Relaxed point defects in Al13Zr5Ge2 (I4/m)

Each is one defect in a periodic cell, named by the atoms that it adds and removes. Nearby atoms may have rearranged, and its site needn't be the most stable one. Unless it was free, the lattice is the bulk crystal's, which may come from another functional.

One Zr vacancy (Al52Ge8Zr19), relaxed in r2SCAN:
79
Lattice="-8.8021 8.8021 0 0 -8.8021 -8.9073 -17.6043 -17.6043 -17.8146" pbc="T T T"
Al -20.267 -21.114 -24.492
Al -24.621 -16.714 -24.518
Zr -15.913 -21.207 -22.268
Al -18.549 -20.191 -22.268
Al -20.191 -16.659 -22.268
Zr -22.868 -15.888 -22.268
Al -20.255 -12.317 -20.051
Al -16.724 -19.356 -20.036
Ge -13.22 -17.593 -20.038
Al -15.852 -16.724 -20.036
Al -18.485 -15.852 -20.036
Al -21.114 -14.942 -20.044
Ge -17.616 -13.22 -20.038
Al -22.897 -11.465 -20.044
Zr -11.47 -16.748 -17.831
Al -14.115 -15.792 -17.793
Zr -16.748 -14.937 -17.798
Al -19.416 -14.115 -17.793
Al -15.792 -12.291 -17.837
Zr -18.46 -11.47 -17.831
Al -21.093 -10.614 -17.837
Zr -23.739 -9.658 -17.798
Al -12.311 -14.942 -15.585
Al -14.954 -14.09 -15.578
Ge -17.593 -13.187 -15.591
Ge -8.813 -13.22 -15.591
Al -11.452 -12.317 -15.578
Al -14.095 -11.465 -15.585
Al -16.724 -10.554 -15.593
Al -19.356 -9.683 -15.593
Ge -21.989 -8.813 -15.591
Al -15.852 -7.922 -15.593
Al -18.485 -7.05 -15.593
Al -13.203 -13.203 -13.361
Zr -7.086 -12.34 -13.361
Al -9.62 -11.099 -13.361
Zr -12.34 -10.518 -13.361
Al -15.017 -9.747 -13.361
Zr -17.604 -8.802 -13.361
Al -11.099 -7.984 -13.361
Zr -14.002 -7.111 -13.361
Al -16.659 -6.215 -13.361
Zr -19.296 -5.2 -13.361
Al -7.911 -10.587 -11.111
Al -10.587 -9.693 -11.111
Ge -4.384 -8.813 -11.131
Al -7.017 -7.911 -11.111
Al -9.693 -7.017 -11.111
Al -12.317 -6.152 -11.144
Al -14.942 -5.293 -11.137
Al -11.465 -3.509 -11.137
Al -14.09 -2.65 -11.144
Al -8.802 -8.802 -8.947
Zr -2.668 -7.946 -8.891
Al -5.313 -6.99 -8.929
Zr -7.946 -6.135 -8.924
Al -10.614 -5.313 -8.929
Zr -13.203 -4.401 -8.907
Al -6.99 -3.489 -8.885
Zr -9.658 -2.668 -8.891
Al -12.291 -1.812 -8.885
Zr -14.937 -0.856 -8.924
Al -8.802 0 -8.868
Al -3.515 -6.152 -6.671
Al -6.139 -5.293 -6.678
Al -5.288 -2.65 -6.671
Al -7.911 -1.785 -6.704
Al -10.587 -0.891 -6.704
Ge -13.22 0.011 -6.684
Al -9.693 1.785 -6.704
Al -4.401 -4.401 -4.454
Zr -3.602 -1.692 -4.454
Al -6.505 -0.818 -4.454
Al -7.984 2.297 -4.454
Zr -10.518 3.538 -4.454
Al -1.752 -0.881 -2.221
Al -6.152 3.515 -2.237
Ge -8.791 4.418 -2.223
Zr -4.401 4.401 0

One Al vacancy (Al51Ge8Zr20), relaxed in r2SCAN:
79
Lattice="-8.8021 8.8021 0 0 -8.8021 -8.9073 -17.6043 -17.6043 -17.8146" pbc="T T T"
Al -20.257 -21.122 -24.488
Al -24.65 -16.706 -24.527
Zr -15.881 -21.149 -22.268
Al -18.524 -20.192 -22.266
Al -20.195 -16.683 -22.313
Zr -22.862 -15.878 -22.267
Al -16.714 -19.343 -20.024
Ge -13.212 -17.582 -20.007
Al -15.848 -16.706 -20.009
Al -18.491 -15.857 -20.033
Al -21.119 -14.955 -20.049
Al -20.257 -12.32 -20.049
Al -22.886 -11.454 -20.041
Al -17.564 -17.579 -17.815
Zr -11.489 -16.763 -17.815
Zr -16.751 -14.907 -17.815
Al -19.421 -14.125 -17.815
Zr -13.215 -13.212 -17.815
Al -15.779 -12.304 -17.815
Zr -18.455 -11.486 -17.815
Al -21.085 -10.616 -17.815
Zr -23.712 -9.645 -17.815
Al -12.324 -14.952 -15.602
Al -14.948 -14.103 -15.611
Ge -17.596 -13.203 -15.591
Al -11.455 -12.32 -15.593
Al -14.09 -11.455 -15.585
Al -16.715 -10.55 -15.592
Al -19.352 -9.693 -15.601
Ge -22.014 -8.78 -15.622
Al -15.857 -7.917 -15.594
Al -18.49 -7.053 -15.601
Al -13.204 -13.202 -13.388
Zr -7.079 -12.347 -13.361
Al -9.722 -11.39 -13.363
Zr -12.347 -10.521 -13.355
Zr -17.603 -8.802 -13.36
Zr -14.06 -7.076 -13.362
Zr -19.328 -5.256 -13.365
Al -15.013 -9.719 -13.314
Al -11.393 -7.881 -13.316
Al -16.684 -6.212 -13.332
Al -13.204 -4.4 -13.334
Al -7.913 -10.55 -11.13
Al -10.55 -9.693 -11.121
Ge -4.404 -8.805 -11.131
Al -7.055 -7.917 -11.128
Al -9.688 -7.053 -11.121
Al -12.324 -6.15 -11.12
Al -14.948 -5.301 -11.111
Ge -17.596 -4.4 -11.131
Ge -8.803 -4.4 -11.132
Al -11.455 -3.518 -11.129
Al -14.09 -2.653 -11.137
Zr -2.666 -7.947 -8.907
Al -5.322 -6.992 -8.907
Zr -7.958 -6.123 -8.907
Al -10.656 -5.344 -8.907
Zr -4.404 -4.4 -8.907
Al -6.987 -3.481 -8.907
Zr -9.655 -2.678 -8.907
Al -12.281 -1.815 -8.907
Zr -14.922 -0.865 -8.907
Al -17.599 -0.001 -8.907
Al -3.514 -6.153 -6.673
Al -6.148 -5.287 -6.675
Ge -8.803 -4.4 -6.682
Al -5.282 -2.652 -6.681
Al -7.912 -1.739 -6.698
Al -10.548 -0.883 -6.686
Ge -13.206 -0.003 -6.684
Al -9.689 1.748 -6.689
Zr -3.545 -1.719 -4.46
Al -6.211 -0.917 -4.5
Zr -8.801 0 -4.455
Al -7.882 2.59 -4.482
Zr -10.525 3.546 -4.45
Al -1.746 -0.883 -2.221
Al -6.148 3.515 -2.232

One Ge vacancy (Al52Ge7Zr20), relaxed in r2SCAN:
79
Lattice="-8.8021 8.8021 0 0 -8.8021 -8.9073 -17.6043 -17.6043 -17.8146" pbc="T T T"
Al -20.295 -21.113 -24.488
Al -24.656 -16.725 -24.525
Al -18.504 -20.227 -22.553
Zr -15.875 -21.145 -22.281
Zr -17.617 -17.596 -22.266
Al -20.198 -16.674 -22.251
Zr -22.869 -15.895 -22.268
Al -22.005 -13.217 -22.245
Al -16.734 -19.366 -20.058
Al -15.86 -16.722 -20.038
Al -18.503 -15.831 -20.009
Al -21.119 -14.947 -20.034
Ge -17.604 -13.203 -20.037
Al -20.243 -12.332 -20.025
Al -22.888 -11.459 -20.045
Al -17.618 -17.604 -17.838
Zr -11.474 -16.752 -17.821
Al -14.114 -15.783 -17.826
Zr -16.744 -14.932 -17.802
Zr -18.465 -11.474 -17.802
Al -21.094 -10.623 -17.826
Zr -23.734 -9.654 -17.821
Al -19.382 -14.103 -17.53
Al -15.826 -12.303 -17.53
Al -12.32 -14.947 -15.583
Al -14.913 -14.095 -15.58
Al -11.448 -12.32 -15.58
Al -14.082 -11.453 -15.557
Al -16.712 -10.512 -15.595
Al -19.355 -9.681 -15.618
Ge -22.005 -8.802 -15.592
Ge -13.203 -8.802 -15.584
Al -15.86 -7.919 -15.592
Al -18.488 -7.047 -15.596
Zr -7.081 -12.35 -13.357
Zr -12.351 -10.531 -13.355
Zr -14.055 -7.073 -13.355
Zr -19.326 -5.255 -13.357
Al -9.721 -11.392 -13.335
Al -15.024 -9.713 -13.35
Al -11.382 -7.891 -13.35
Al -16.685 -6.212 -13.335
Al -13.203 -4.388 -13.338
Al -9.673 -7.04 -11.15
Al -11.43 -3.503 -11.166
Al -7.904 -10.575 -11.102
Al -10.546 -9.685 -11.13
Ge -13.203 -8.802 -11.134
Al -7.058 -7.916 -11.141
Al -12.321 -6.145 -11.138
Al -14.965 -5.272 -11.118
Al -14.09 -2.657 -11.127
Al -8.789 -8.802 -8.931
Zr -2.692 -7.938 -8.907
Al -5.332 -6.994 -8.924
Zr -7.949 -6.123 -8.911
Al -10.613 -5.32 -8.933
Zr -13.195 -4.388 -8.91
Zr -4.409 -4.414 -8.91
Al -6.991 -3.482 -8.933
Zr -9.656 -2.68 -8.911
Al -12.273 -1.808 -8.924
Zr -14.912 -0.864 -8.907
Al -3.522 -6.151 -6.65
Al -6.157 -5.285 -6.673
Ge -8.802 -4.401 -6.68
Al -5.285 -2.657 -6.676
Al -7.919 -1.755 -6.688
Al -10.546 -0.884 -6.685
Al -9.694 1.71 -6.688
Al -7.902 2.623 -4.739
Zr -3.537 -1.709 -4.454
Zr -8.789 -0.008 -4.451
Zr -10.531 3.541 -4.467
Al -6.209 -0.931 -4.436
Al -6.174 3.503 -2.259
Al -1.744 -0.886 -2.234
Ge -4.401 0 -2.227
Ge -8.802 4.401 -2.231
